Relaxed point defects in La2O2Te (I4/mmm)

Each is one defect in a periodic cell, named by the atoms that it adds and removes. Nearby atoms may have rearranged, and its site needn't be the most stable one. Unless it was free, the lattice is the bulk crystal's, which may come from another functional.

La in place of one O atom (La25O23Te12, charge +4, atomic moments summing to 0.4 μB), relaxed in r2SCAN:
60
Lattice="8.2622 -8.2622 0 10.3278 2.0655 -6.5793 10.3278 2.0655 6.5793" pbc="T T T"
Te 18.528 -6.163 -6.533
La 16.234 -4.157 -5.16
La 12.475 -0.061 -4.575
O 14.719 -4.163 -3.289
O 22.673 -4.141 -3.288
O 8.283 -2.067 -3.278
O 12.46 -2.141 -3.302
O 10.426 -0.157 -3.321
O 14.504 -0.055 -3.306
O 6.215 0.021 -3.293
O 12.399 1.998 -3.326
O 16.686 -6.181 -3.164
O 16.696 -2.138 -3.141
La 17.093 -4.172 -2.304
La 14.346 -6.308 -2.061
La 10.298 -6.216 -2.098
La 10.333 -2.209 -2.091
La 6.207 -2.06 -2.07
La 14.393 -2.002 -2.057
La 22.719 -2.04 -2.106
La 14.497 2.048 -2.117
La 18.609 2.2 -2.09
La 18.858 -1.575 -1.917
La 10.625 1.549 -1.946
Te 20.375 -4.15 -0.233
Te 12.351 -4.162 -0.023
Te 24.657 -4.141 -0.033
Te 12.494 -0.058 0.034
Te 4.109 -0.016 0.023
Te 8.284 0.001 -0.019
Te 16.567 0.061 0.003
Te 8.212 -4.169 0.051
Te 20.758 0.067 0.071
Te 16.305 -4.069 0.486
La 10.374 -1.996 2.025
La 10.391 -6.197 2.08
La 14.402 -6.206 2.1
La 18.589 -6.176 2.081
La 6.251 -2.054 2.109
La 22.721 -2.086 2.1
La 18.569 -2.043 2.092
La 14.459 2.043 2.087
La 18.618 2.029 2.123
La 14.412 -2.007 2.154
O 20.671 -2.101 3.241
O 16.504 -6.18 3.268
O 10.291 -4.092 3.262
O 14.399 -4.118 3.314
O 18.594 -4.11 3.265
O 22.734 -4.129 3.27
O 12.356 -2.027 3.31
O 16.517 -2.012 3.309
O 8.323 -1.935 3.275
O 6.193 -0.004 3.283
O 10.339 0.054 3.27
O 14.455 0.053 3.318
O 12.394 2.099 3.256
La 16.519 -4.097 4.367
La 12.371 0.052 4.474
Te 14.432 -2.039 6.53

La in place of one O atom (La25O23Te12, charge -2, atomic moments summing to 0.5 μB), loosely relaxed in r2SCAN:
60
Lattice="8.2622 -8.2622 0 10.3278 2.0655 -6.5793 10.3278 2.0655 6.5793" pbc="T T T"
La 16.117 -4.139 -5.174
La 12.376 0.048 -4.441
La 8.314 0.082 -4.441
La 20.476 -4.145 -4.343
O 16.288 -6.092 -3.614
O 16.34 -2.152 -3.566
O 14.346 -4.113 -3.395
O 12.38 -6.194 -3.274
O 22.724 -4.154 -3.289
O 8.281 -2.017 -3.256
O 12.369 -2.03 -3.291
O 6.197 0.013 -3.279
O 14.475 -0.024 -3.305
O 10.331 -4.11 -3.227
O 10.346 0.041 -3.21
O 18.625 -0.041 -3.231
O 12.485 2.043 -3.234
La 17.419 -4.145 -2.679
La 14.478 -2.089 -2.157
La 14.47 -6.148 -2.144
La 22.772 -2.088 -2.12
La 6.206 -2.025 -2.081
La 10.333 -2.016 -2.054
La 14.516 2.033 -2.117
La 18.594 2.026 -2.092
La 10.347 -6.192 -2.037
La 18.886 -2.018 -1.688
La 10.642 2.021 -1.646
Te 24.667 -4.233 -0.141
Te 8.25 -4.135 -0.043
Te 12.403 -4.124 -0.007
Te 4.148 -0.016 -0.003
Te 8.266 0.002 0.005
Te 16.542 -0.013 0.006
Te 20.723 -4.112 0.109
Te 12.473 -0.062 0.064
Te 20.688 0.094 0.068
Te 16.544 -4.147 0.295
La 14.433 -6.238 2.083
La 6.252 -2.155 2.1
La 10.326 -2.117 2.132
La 14.469 -2.056 2.095
La 22.649 -2.049 2.1
La 14.465 2.073 2.118
La 18.602 -2.026 2.169
La 10.341 2.039 2.155
O 16.524 -6.239 3.299
O 10.424 -4.118 3.338
O 14.463 -4.142 3.259
O 18.629 -4.128 3.311
O 12.413 -2.058 3.285
O 16.532 -2.029 3.313
O 6.229 -0.042 3.267
O 10.337 -0.04 3.299
O 14.471 0.015 3.283
O 12.414 2.064 3.319
La 16.543 -4.143 4.408
La 12.408 0 4.485
Te 14.341 -1.975 6.441
Te 18.576 -6.171 6.53

La in place of one Te atom (La25O24Te11, charge +1, atomic moments summing to 1.9 μB), loosely relaxed in r2SCAN:
60
Lattice="8.2622 -8.2622 0 10.3278 2.0655 -6.5793 10.3278 2.0655 6.5793" pbc="T T T"
La 16.499 -4.118 -4.367
La 20.669 -4.108 -4.357
La 12.398 -0.016 -4.364
O 16.495 -6.208 -3.185
O 14.433 -4.119 -3.221
O 18.586 -4.111 -3.175
O 22.756 -4.115 -3.222
O 8.227 -2.117 -3.219
O 12.395 -2.08 -3.225
O 16.506 -2.049 -3.227
O 20.665 -2.019 -3.226
O 6.136 -0.021 -3.216
O 10.306 -0.022 -3.175
O 14.466 -0.01 -3.223
O 12.401 2.072 -3.181
La 14.422 -6.195 -2.065
La 6.136 -2.114 -2.105
La 10.32 -2.096 -2.064
La 18.58 -2.035 -2.063
La 22.76 -2.017 -2.108
La 14.478 2.068 -2.065
La 18.58 -6.196 -2.036
La 14.451 -2.064 -2.017
Te 8.255 -4.581 0.002
Te 16.548 -4.165 0.001
Te 12.379 -4.129 0.001
Te 25.223 -4.141 -0.001
Te 20.793 -3.989 -0.005
Te 8.101 -0.142 0.006
Te 3.674 0.009 0.002
Te 12.348 0.034 0
Te 16.521 -0.001 0
Te 24.775 0.002 -0.001
Te 20.642 0.447 -0.001
La 18.58 -6.196 2.035
La 14.447 -2.066 2.018
La 14.421 -6.198 2.065
La 6.138 -2.114 2.107
La 10.318 -2.095 2.062
La 18.579 -2.037 2.064
La 22.761 -2.018 2.106
La 14.477 2.065 2.064
La 18.549 2.033 2.224
O 16.497 -6.202 3.182
O 14.433 -4.12 3.224
O 18.591 -4.11 3.176
O 22.76 -4.11 3.218
O 8.233 -2.113 3.224
O 12.392 -2.081 3.228
O 16.503 -2.052 3.226
O 20.67 -2.018 3.222
O 6.14 -0.016 3.221
O 10.312 -0.019 3.173
O 14.464 -0.011 3.222
O 12.403 2.076 3.183
La 16.502 -4.116 4.367
La 20.674 -4.104 4.36
La 8.228 -0.025 4.355
La 12.398 -0.011 4.367
La 10.317 2.06 6.559

La in place of one Te atom (La25O24Te11, charge +3, atomic moments summing to 0.9 μB), relaxed in r2SCAN:
60
Lattice="8.2622 -8.2622 0 10.3278 2.0655 -6.5793 10.3278 2.0655 6.5793" pbc="T T T"
La 16.506 -4.087 -4.279
La 20.684 -4.068 -4.274
La 8.217 -0.063 -4.273
La 12.394 -0.056 -4.281
O 16.507 -6.209 -3.168
O 14.439 -4.115 -3.193
O 22.777 -4.106 -3.196
O 8.221 -2.138 -3.188
O 12.398 -2.096 -3.177
O 16.506 -2.037 -3.18
O 20.673 -1.995 -3.192
O 6.119 -0.026 -3.193
O 14.462 -0.016 -3.198
O 12.391 2.073 -3.182
O 18.595 -4.093 -3.127
O 10.305 -0.039 -3.127
La 6.117 -2.132 -2.11
La 22.779 -1.996 -2.109
La 14.477 2.059 -2.053
La 14.423 -6.19 -2.049
La 18.583 -6.197 -1.998
La 10.317 -2.116 -2.028
La 14.453 -2.065 -1.962
La 18.584 -2.016 -2.024
Te 8.262 -4.772 0
Te 12.356 -4.187 -0.001
Te 16.547 -4.159 0.001
Te 25.529 -4.132 -0.002
Te 20.848 -3.965 -0.009
Te 8.05 -0.164 0.009
Te 3.364 0.004 -0.001
Te 12.351 0.028 -0.001
Te 24.777 0.001 0
Te 16.539 0.054 0
Te 20.635 0.644 -0.002
La 20.629 4.124 0.002
La 18.58 -6.195 1.999
La 10.314 -2.117 2.026
La 14.444 -2.065 1.962
La 18.582 -2.015 2.027
La 14.478 2.059 2.05
La 14.424 -6.19 2.053
La 6.117 -2.138 2.109
La 22.783 -2 2.11
O 18.594 -4.091 3.128
O 10.303 -0.038 3.127
O 16.508 -6.205 3.185
O 14.434 -4.115 3.197
O 22.782 -4.106 3.194
O 8.224 -2.139 3.19
O 12.392 -2.096 3.181
O 16.5 -2.034 3.175
O 20.678 -1.992 3.188
O 6.121 -0.026 3.194
O 14.46 -0.016 3.195
O 12.392 2.078 3.171
La 16.501 -4.073 4.278
La 20.684 -4.065 4.271
La 8.214 -0.068 4.272
La 12.392 -0.047 4.28

La in place of one Te atom (La25O24Te11, charge +5), loosely relaxed in r2SCAN:
60
Lattice="8.2622 -8.2622 0 10.3278 2.0655 -6.5793 10.3278 2.0655 6.5793" pbc="T T T"
Te 14.45 -2.064 -6.553
La 18.587 -6.191 -5.706
La 16.38 -4 -4.307
La 12.512 -0.138 -4.3
O 16.576 -6.21 -3.365
O 18.588 -4.185 -3.36
O 12.319 2.078 -3.367
O 10.306 0.047 -3.349
O 14.407 -4.111 -3.16
O 22.812 -4.093 -3.172
O 8.207 -2.168 -3.173
O 12.401 -2.109 -3.157
O 16.498 -2.023 -3.166
O 20.687 -1.966 -3.174
O 6.083 -0.04 -3.17
O 14.493 -0.019 -3.162
La 14.436 -6.197 -2.078
La 10.314 -2.082 -2.072
La 18.579 -2.05 -2.076
La 14.466 2.064 -2.081
La 18.581 -6.196 -2.036
La 14.452 -2.064 -1.898
Te 16.557 -4.178 -0.055
Te 12.339 0.046 -0.053
Te 8.264 -4.991 0.009
Te 12.342 -4.176 -0.015
Te 25.636 -4.138 0.025
Te 20.833 -3.95 -0.045
Te 8.062 -0.182 -0.033
Te 3.258 0.015 0.008
Te 16.557 0.038 -0.009
Te 20.635 0.869 0.007
La 14.446 -6.178 2.039
La 10.335 -2.07 2.039
La 14.446 -2.068 1.969
La 18.559 -2.064 2.039
La 14.452 2.045 2.035
La 10.318 2.064 1.961
La 6.144 -2.108 2.124
La 22.753 -2.024 2.126
La 10.476 -6.036 2.285
La 18.423 1.904 2.284
O 16.516 -6.209 3.163
O 14.436 -4.113 3.191
O 18.592 -4.135 3.157
O 22.789 -4.116 3.189
O 8.235 -2.139 3.198
O 12.398 -2.078 3.195
O 16.496 -2.056 3.19
O 20.663 -1.99 3.195
O 6.113 -0.014 3.191
O 10.31 0 3.157
O 14.46 -0.02 3.187
O 12.383 2.08 3.164
La 16.498 -4.114 4.288
La 20.69 -4.087 4.282
La 8.21 -0.041 4.282
La 12.402 -0.015 4.29
La 12.485 -4.032 4.489
La 16.413 -0.098 4.485

La in place of one Te atom (La25O24Te11, charge -1, atomic moments summing to 1 μB), loosely relaxed in r2SCAN:
60
Lattice="8.2622 -8.2622 0 10.3278 2.0655 -6.5793 10.3278 2.0655 6.5793" pbc="T T T"
La 10.328 2.067 -6.576
La 16.53 -4.14 -4.397
La 20.655 -4.13 -4.379
La 8.261 -0.002 -4.38
La 12.382 0.004 -4.392
O 16.472 -6.204 -3.16
O 14.438 -4.118 -3.236
O 18.598 -4.082 -3.155
O 22.763 -4.119 -3.233
O 8.238 -2.108 -3.23
O 12.407 -2.085 -3.236
O 16.516 -2.043 -3.243
O 20.673 -2.023 -3.234
O 6.153 -0.017 -3.229
O 14.48 -0.011 -3.239
O 12.441 2.068 -3.163
O 10.315 -0.053 -3.142
La 14.421 -6.197 -2.065
La 6.154 -2.103 -2.111
La 10.327 -2.111 -2.065
La 18.591 -2.022 -2.068
La 22.764 -2.024 -2.113
La 10.328 2.065 -2.085
La 14.497 2.069 -2.068
La 14.461 -2.064 -2.045
Te 8.274 -4.496 -0.004
Te 12.386 -4.133 -0.006
Te 16.543 -4.144 -0.007
Te 25.164 -4.144 -0.007
Te 20.802 -4.013 -0.014
Te 8.117 -0.117 0.002
Te 3.754 0.013 -0.004
Te 12.378 0.013 -0.007
Te 16.534 0.003 -0.005
Te 20.646 0.369 -0.006
La 14.457 -2.065 2.033
La 14.421 -6.197 2.056
La 18.591 -6.194 2.068
La 6.155 -2.105 2.101
La 10.328 -2.107 2.056
La 18.592 -2.019 2.055
La 22.766 -2.026 2.099
La 14.5 2.067 2.053
O 16.479 -6.196 3.149
O 18.604 -4.078 3.131
O 10.321 -0.045 3.141
O 12.446 2.075 3.146
O 14.438 -4.118 3.227
O 22.769 -4.113 3.215
O 8.246 -2.106 3.222
O 12.403 -2.086 3.23
O 16.512 -2.043 3.224
O 20.682 -2.02 3.217
O 6.154 -0.009 3.22
O 14.482 -0.011 3.223
La 16.535 -4.131 4.381
La 20.66 -4.127 4.365
La 8.263 0.003 4.363
La 12.389 0.011 4.381
Te 14.46 -2.064 6.574

La in place of one Te atom (La25O24Te11, charge -3), loosely relaxed in r2SCAN:
60
Lattice="8.2622 -8.2622 0 10.3278 2.0655 -6.5793 10.3278 2.0655 6.5793" pbc="T T T"
La 16.572 -4.18 -4.386
La 12.312 0.082 -4.424
La 20.618 -4.17 -4.332
La 8.298 0.026 -4.33
O 16.51 -2.039 -3.259
O 14.439 -4.111 -3.249
O 22.756 -4.11 -3.221
O 8.236 -2.109 -3.209
O 12.397 -2.079 -3.239
O 20.661 -2.019 -3.236
O 6.151 -0.008 -3.225
O 14.476 0.003 -3.239
O 16.439 -6.187 -3.08
O 18.58 -4.043 -3.069
O 12.461 2.106 -3.064
O 10.274 -0.062 -3.047
La 6.137 -2.094 -2.116
La 10.328 -2.118 -2.054
La 14.448 -2.048 -2.072
La 18.578 -1.986 -2.05
La 22.744 -2.004 -2.121
La 14.391 -6.187 -2.047
La 18.583 -6.184 -2.042
La 14.507 2.077 -2.044
Te 8.318 -4.474 0
Te 25.173 -4.176 -0.015
Te 12.37 -4.133 -0.002
Te 16.508 -4.11 -0.001
Te 20.8 -3.989 -0.005
Te 8.089 -0.117 0.011
Te 3.84 0.019 -0.002
Te 12.389 0.009 0.003
Te 16.52 0.02 0.003
Te 20.631 0.304 -0.002
La 14.384 -6.184 2.031
La 18.58 -6.183 2.035
La 10.321 -2.116 2.033
La 18.587 -1.993 2.032
La 14.512 2.07 2.035
La 6.131 -2.088 2.105
La 14.446 -2.055 2.06
La 22.755 -2.005 2.105
O 10.282 -0.063 3.034
O 12.467 2.113 3.049
O 16.434 -6.184 3.068
O 18.583 -4.044 3.055
O 14.435 -4.115 3.241
O 22.764 -4.106 3.197
O 8.237 -2.103 3.204
O 12.393 -2.083 3.226
O 16.51 -2.044 3.238
O 20.675 -2.026 3.215
O 6.146 0.003 3.219
O 14.481 -0.001 3.219
La 20.631 -4.167 4.323
La 8.302 0.033 4.313
La 16.575 -4.172 4.375
La 12.316 0.08 4.408
Te 14.454 -2.067 6.571
La 10.776 1.594 6.565

La in place of one Te atom (La25O24Te11, charge +2, atomic moments summing to 1.4 μB), relaxed in r2SCAN:
60
Lattice="8.2622 -8.2622 0 10.3278 2.0655 -6.5793 10.3278 2.0655 6.5793" pbc="T T T"
La 16.5 -4.115 -4.307
La 20.671 -4.104 -4.297
La 8.222 -0.032 -4.301
La 12.393 -0.014 -4.313
O 14.432 -4.118 -3.203
O 22.766 -4.113 -3.206
O 8.226 -2.126 -3.203
O 12.394 -2.082 -3.208
O 16.505 -2.047 -3.207
O 20.669 -2.011 -3.209
O 6.127 -0.024 -3.198
O 14.467 -0.012 -3.205
O 16.492 -6.207 -3.148
O 18.587 -4.107 -3.137
O 10.306 -0.025 -3.136
O 12.405 2.075 -3.146
La 6.127 -2.125 -2.112
La 10.321 -2.107 -2.051
La 22.774 -2.006 -2.114
La 14.486 2.064 -2.05
La 14.411 -6.195 -2.05
La 18.581 -6.197 -2.003
La 14.448 -2.064 -1.992
La 18.579 -2.024 -2.048
La 8.251 -8.242 -0.003
Te 8.256 -4.723 0.003
Te 12.36 -4.151 0.002
Te 16.546 -4.161 -0.001
Te 25.371 -4.14 -0.001
Te 20.83 -3.957 -0.006
Te 8.07 -0.173 0.006
Te 3.524 0.005 0.002
Te 12.354 0.03 0.001
Te 16.539 0.017 -0.001
Te 24.774 0 0.001
Te 20.64 0.595 0
La 14.41 -6.197 2.049
La 18.581 -6.196 2.002
La 10.319 -2.108 2.046
La 14.448 -2.067 1.99
La 6.125 -2.125 2.112
La 18.577 -2.027 2.052
La 22.771 -2.008 2.113
La 14.487 2.062 2.053
O 16.493 -6.206 3.144
O 18.591 -4.108 3.138
O 10.311 -0.025 3.134
O 12.406 2.076 3.148
O 14.429 -4.12 3.202
O 22.771 -4.109 3.2
O 8.229 -2.122 3.207
O 12.392 -2.084 3.207
O 16.502 -2.049 3.206
O 20.672 -2.009 3.204
O 6.131 -0.02 3.205
O 14.465 -0.015 3.204
La 16.501 -4.116 4.311
La 20.675 -4.102 4.305
La 8.227 -0.028 4.292
La 12.396 -0.015 4.308

La in place of one Te atom (La25O24Te11, charge +4, atomic moments summing to 0.4 μB), loosely relaxed in r2SCAN:
60
Lattice="8.2622 -8.2622 0 10.3278 2.0655 -6.5793 10.3278 2.0655 6.5793" pbc="T T T"
Te 14.45 -2.064 -6.549
La 18.584 -6.19 -5.812
La 16.381 -4.003 -4.311
La 12.51 -0.135 -4.308
O 16.549 -6.212 -3.367
O 18.591 -4.16 -3.362
O 10.305 0.023 -3.352
O 12.347 2.079 -3.369
O 14.404 -4.113 -3.162
O 22.809 -4.086 -3.173
O 8.202 -2.164 -3.175
O 12.399 -2.11 -3.163
O 16.501 -2.022 -3.169
O 20.693 -1.969 -3.178
O 6.087 -0.047 -3.171
O 14.495 -0.017 -3.167
La 14.428 -6.203 -2.08
La 18.582 -6.196 -2.089
La 10.307 -2.089 -2.075
La 18.587 -2.041 -2.078
La 22.814 -1.964 -2.08
La 14.474 2.069 -2.08
La 14.452 -2.064 -1.909
Te 16.563 -4.181 -0.052
Te 12.334 0.049 -0.051
Te 8.26 -4.889 0.013
Te 12.35 -4.165 0.001
Te 25.537 -4.136 0.01
Te 20.829 -3.953 -0.04
Te 8.066 -0.179 -0.023
Te 3.362 0.008 0.015
Te 16.549 0.031 -0.001
Te 20.64 0.763 0.007
La 18.579 -6.198 1.946
La 14.442 -6.177 2.039
La 10.338 -2.072 2.04
La 14.447 -2.067 2.001
La 18.556 -2.06 2.043
La 14.456 2.044 2.037
La 6.157 -2.096 2.134
La 22.74 -2.037 2.137
La 10.474 -6.04 2.276
La 18.425 1.909 2.276
O 16.506 -6.206 3.133
O 18.59 -4.127 3.124
O 10.31 -0.007 3.127
O 12.39 2.077 3.13
O 14.446 -4.116 3.212
O 22.773 -4.124 3.206
O 8.244 -2.122 3.215
O 12.397 -2.068 3.216
O 16.497 -2.065 3.214
O 20.654 -2.005 3.213
O 6.13 -0.008 3.208
O 14.45 -0.017 3.209
La 16.527 -4.143 4.315
La 20.656 -4.121 4.304
La 8.243 -0.007 4.308
La 12.372 0.014 4.315
La 16.41 -0.099 4.498
